Relaxed crystal structures

SrMgSn (Pnma), relaxed in HSE06:
{"group": "Pnma", "cell": {"a": 8.196, "b": 4.899, "c": 8.852}, "sites": [["Sr", "4c", 0.011, 0.25, 0.6896], ["Mg", "4c", 0.1485, 0.25, 0.0679], ["Sn", "4c", 0.2794, 0.25, 0.3926]]}

BaSrSn (Pnma), relaxed in HSE06:
{"group": "Pnma", "cell": {"a": 8.953, "b": 5.493, "c": 10.164}, "sites": [["Ba", "4c", 0.023, 0.25, 0.68], ["Sr", "4c", 0.1477, 0.25, 0.0746], ["Sn", "4c", 0.2642, 0.25, 0.3941]]}

Sr2CaMgSn2 (Pmc21), relaxed in HSE06:
{"group": "Pmc2_1", "cell": {"a": 5.002, "b": 9.327, "c": 8.336}, "sites": [["Sr", "2a", 0, 0.4238, 0.014], ["Sr", "2b", 0.5, 0.0588, 0.9809], ["Mg", "2a", 0, 0.8157, 0.1387], ["Ca", "2b", 0.5, 0.6813, 0.8522], ["Sn", "2a", 0, 0.1278, 0.2717], ["Sn", "2b", 0.5, 0.3503, 0.7315]]}

Sr3MgPbSn (Pmc21), relaxed in HSE06:
{"group": "Pmc2_1", "cell": {"a": 5.132, "b": 9.63, "c": 8.357}, "sites": [["Sr", "2a", 0, 0.4096, 0.014], ["Sr", "2b", 0.5, 0.0524, 0.9888], ["Mg", "2a", 0, 0.8211, 0.1419], ["Sr", "2b", 0.5, 0.6765, 0.856], ["Sn", "2a", 0, 0.1234, 0.2779], ["Pb", "2b", 0.5, 0.3384, 0.7496]]}

Sr2CaZnSn2 (Pmc21), relaxed in HSE06:
{"group": "Pmc2_1", "cell": {"a": 4.93, "b": 9.151, "c": 8.221}, "sites": [["Sr", "2a", 0, 0.4187, 0.014], ["Sr", "2b", 0.5, 0.0464, 1.0019], ["Zn", "2a", 0, 0.807, 0.1329], ["Ca", "2b", 0.5, 0.6769, 0.8579], ["Sn", "2a", 0, 0.1263, 0.2834], ["Sn", "2b", 0.5, 0.3387, 0.7376]]}

Sr2CaMgSn2 (P21/m), relaxed in HSE06:
{"group": "P2_1/m", "cell": {"a": 8.356, "b": 5.008, "c": 9.321, "beta": 88.02}, "sites": [["Sr", "2e", 0.007, 0.25, 0.7013], ["Sr", "2e", 0.5245, 0.25, 0.8277], ["Mg", "2e", 0.1429, 0.25, 0.0657], ["Ca", "2e", 0.6552, 0.25, 0.4294], ["Sn", "2e", 0.2671, 0.25, 0.3754], ["Sn", "2e", 0.781, 0.25, 0.0977]]}

Sr3MgSn2 (P21/m), relaxed in r2SCAN:
{"group": "P2_1/m", "cell": {"a": 8.39, "b": 5.048, "c": 9.656, "beta": 87.6}, "sites": [["Sr", "2e", -0.0012, 0.25, 0.7136], ["Sr", "2e", 0.5268, 0.25, 0.834], ["Mg", "2e", 0.1417, 0.25, 0.0634], ["Sr", "2e", 0.6678, 0.25, 0.4276], ["Sn", "2e", 0.2639, 0.25, 0.3622], ["Sn", "2e", 0.7812, 0.25, 0.0915]]}
